Relaxed structures: Fm-3m RbF(100) on P213 ZrOS(100)

2 cells of RbF(100) on 1 of ZrOS(100), with [010] along [010]; the film is strained by +2.1% and +2.1% in the plane and −0.6% along its normal. The learned potential PET-MAD placed the film on the substrate, for up to three pairs of terminations. DFT then relaxed up to 6 Å on each side of the interface, with the rest of the substrate held and the rest of the film rigid, and the same atoms of each slab alone.

The interface (14 F, 14 O, 14 Rb, 14 S and 14 Zr atoms), relaxed in r2SCAN+rVV10:
70
Lattice="5.708 0 0 0 5.708 0 0 0 51.2" pbc="T T F"
O 0.837 0.576 6.789
S 3.427 5.129 6.887
Zr 4.854 1.415 6.957
O 3.295 2.33 7.938
S 0.43 3.29 7.894
Zr 1.885 0.961 8.427
Zr 3.895 3.849 9.202
S 5.213 0.503 9.652
O 2.337 5.128 9.727
S 2.393 2.365 10.748
O 5.17 3.416 10.796
Zr 1.05 4.66 11.265
Zr 4.686 1.832 12.053
O 0.54 0.54 12.536
S 3.327 5.235 12.603
S 0.473 3.327 13.549
O 3.394 2.314 13.616
Zr 1.832 1.022 14.098
Zr 3.876 3.876 14.907
O 2.314 5.168 15.39
S 5.235 0.473 15.457
S 2.381 2.381 16.403
O 5.168 3.394 16.47
Zr 1.022 4.686 16.952
Zr 4.686 1.832 17.761
O 0.54 0.54 18.244
S 3.327 5.235 18.311
O 3.394 2.314 19.324
S 0.473 3.327 19.257
Zr 1.832 1.022 19.806
Zr 3.891 3.887 20.611
S 5.238 0.481 21.135
O 2.315 5.152 21.077
S 2.367 2.363 22.16
O 5.178 3.422 22.164
Zr 1.033 4.707 22.66
Zr 4.695 1.882 23.463
O 0.423 0.517 23.947
S 3.272 5.231 24.028
S 0.559 3.379 24.962
Zr 1.958 1.321 25.064
O 3.624 2.273 25.118
F 1.887 1.018 27.118
Rb 4.849 1.286 27.547
Rb 2.284 4.019 27.592
F 4.995 4.201 28.02
Rb 2.035 1.174 30.481
F 4.88 1.231 30.464
F 2.104 4.022 30.484
Rb 4.956 4.071 30.566
F 2.057 1.198 33.277
Rb 4.911 1.198 33.277
Rb 2.057 4.052 33.277
F 4.911 4.052 33.277
Rb 2.057 1.198 36.054
F 4.911 1.198 36.054
F 2.057 4.052 36.054
Rb 4.911 4.052 36.054
F 2.057 1.198 38.831
Rb 4.911 1.198 38.831
Rb 2.057 4.052 38.831
F 4.911 4.052 38.831
Rb 2.067 1.207 41.606
F 4.907 1.2 41.636
F 2.053 4.054 41.636
Rb 4.921 4.061 41.606
F 2.055 1.196 44.339
F 4.909 4.051 44.339
Rb 4.91 1.199 44.388
Rb 2.056 4.053 44.388

The strained slab of Fm-3m RbF(100) alone (14 F and 14 Rb atoms), relaxed in r2SCAN+rVV10:
28
Lattice="5.708 0 0 0 5.708 0 0 0 30.24" pbc="T T F"
F 2.048 1.214 6.835
Rb 4.902 1.214 6.785
Rb 2.048 4.068 6.785
F 4.902 4.068 6.835
F 4.901 1.215 9.543
F 2.047 4.069 9.543
Rb 2.049 1.214 9.573
Rb 4.903 4.068 9.573
F 2.05 1.214 12.345
Rb 4.904 1.214 12.345
Rb 2.05 4.068 12.345
F 4.904 4.068 12.345
Rb 2.05 1.214 15.122
F 4.904 1.214 15.122
F 2.05 4.068 15.122
Rb 4.904 4.068 15.122
F 2.05 1.214 17.898
Rb 4.904 1.214 17.898
Rb 2.05 4.068 17.898
F 4.904 4.068 17.898
Rb 2.06 1.222 20.674
F 4.9 1.215 20.703
F 2.046 4.069 20.703
Rb 4.914 4.076 20.674
F 2.048 1.212 23.407
F 4.902 4.066 23.407
Rb 4.903 1.214 23.455
Rb 2.049 4.068 23.455

The interface (14 F, 14 O, 14 Rb, 14 S and 14 Zr atoms), relaxed in r2SCAN+rVV10:
70
Lattice="5.708 0 0 0 5.708 0 0 0 51.2" pbc="T T F"
S 2.578 2.355 6.502
O 5.412 3.293 6.66
Zr 1.189 4.28 7.345
Zr 4.662 1.896 7.893
O 0.548 0.471 8.164
S 3.433 5.222 8.415
O 3.439 2.306 9.514
S 0.511 3.268 9.504
Zr 1.829 0.99 9.799
Zr 3.849 3.899 10.776
O 2.299 5.192 11.18
S 5.26 0.463 11.254
S 2.381 2.381 12.222
O 5.168 3.394 12.289
Zr 1.022 4.686 12.772
Zr 4.686 1.832 13.581
O 0.54 0.54 14.063
S 3.327 5.235 14.13
O 3.394 2.314 15.143
S 0.473 3.327 15.076
Zr 1.832 1.022 15.626
Zr 3.876 3.876 16.435
O 2.314 5.168 16.917
S 5.235 0.473 16.984
S 2.381 2.381 17.93
O 5.168 3.394 17.997
Zr 1.022 4.686 18.48
Zr 4.686 1.832 19.289
O 0.54 0.54 19.771
S 3.327 5.235 19.838
S 0.455 3.317 20.808
O 3.405 2.328 20.895
Zr 1.845 1.032 21.295
Zr 3.891 3.837 22.255
O 2.293 5.137 22.519
S 5.214 0.431 22.585
S 2.3 2.34 23.695
O 5.165 3.315 23.894
Zr 1.019 4.721 24.095
Zr 4.562 1.485 24.882
S 3.128 5.208 25.421
O 0.28 0.28 25.468
F 4.561 2.189 26.837
Rb 1.741 1.61 27.589
Rb 4.728 4.634 27.998
F 1.701 4.326 28.299
F 1.802 1.623 30.772
Rb 4.657 1.697 30.845
F 4.657 4.554 30.837
Rb 1.814 4.494 30.855
Rb 1.804 1.667 33.598
F 4.658 1.667 33.598
F 1.804 4.521 33.598
Rb 4.658 4.521 33.598
F 1.804 1.667 36.375
Rb 4.658 1.667 36.375
Rb 1.804 4.521 36.375
F 4.658 4.521 36.375
Rb 1.804 1.667 39.151
F 4.658 1.667 39.151
F 1.804 4.521 39.151
Rb 4.658 4.521 39.151
Rb 4.669 1.676 41.927
Rb 1.815 4.53 41.927
F 1.8 1.669 41.956
F 4.654 4.523 41.956
Rb 1.804 1.667 44.708
F 4.657 1.665 44.66
F 1.803 4.519 44.66
Rb 4.658 4.521 44.708

The interface (14 F, 14 O, 14 Rb, 14 S and 14 Zr atoms), relaxed in r2SCAN+rVV10:
70
Lattice="5.708 0 0 0 5.708 0 0 0 53.76" pbc="T T F"
S 5.55 0.614 6.934
O 5.296 3.346 7.952
Zr 0.767 4.808 8.485
Zr 4.797 1.88 9.112
S 3.228 5.301 9.465
O 0.475 0.588 9.841
O 3.336 2.386 10.584
S 0.463 3.357 10.745
Zr 1.879 1.055 11.237
Zr 3.884 3.859 11.978
O 2.33 5.158 12.461
S 5.209 0.477 12.578
S 2.381 2.381 13.494
O 5.168 3.394 13.561
Zr 1.022 4.686 14.044
Zr 4.686 1.832 14.853
O 0.54 0.54 15.335
S 3.327 5.235 15.402
S 0.473 3.327 16.348
O 3.394 2.314 16.415
Zr 1.832 1.022 16.898
Zr 3.876 3.876 17.707
O 2.314 5.168 18.189
S 5.235 0.473 18.256
S 2.381 2.381 19.202
O 5.168 3.394 19.269
Zr 1.022 4.686 19.752
Zr 4.686 1.832 20.561
O 0.54 0.54 21.043
S 3.327 5.235 21.11
O 3.365 2.313 22.101
S 0.474 3.333 22.062
Zr 1.822 1.022 22.625
Zr 3.812 3.883 23.374
S 5.2 0.499 23.887
O 2.34 5.217 23.974
O 5.089 3.429 24.902
S 2.409 2.394 24.982
Zr 0.909 4.635 25.39
Zr 4.917 1.821 26.246
O 0.544 0.434 26.607
S 0.484 3.39 27.652
F 3.78 1.288 27.838
Rb 1.433 0.626 29.151
Rb 4.123 3.562 30.112
F 1.566 4.074 30.553
F 4.007 3.685 32.965
Rb 3.89 0.843 33.121
F 1.023 0.922 33.122
Rb 1.118 3.754 33.073
Rb 1.066 0.89 35.841
F 3.92 0.89 35.841
F 1.066 3.744 35.841
Rb 3.92 3.744 35.841
F 1.066 0.89 38.618
Rb 3.92 0.89 38.618
Rb 1.066 3.744 38.618
F 3.92 3.744 38.618
Rb 1.066 0.89 41.395
F 3.92 0.89 41.395
F 1.066 3.744 41.395
Rb 3.92 3.744 41.395
F 1.062 0.891 44.199
Rb 3.93 0.898 44.17
F 3.916 3.745 44.199
Rb 1.076 3.753 44.17
F 3.918 0.888 46.903
F 1.065 3.742 46.903
Rb 1.065 0.89 46.951
Rb 3.919 3.744 46.951
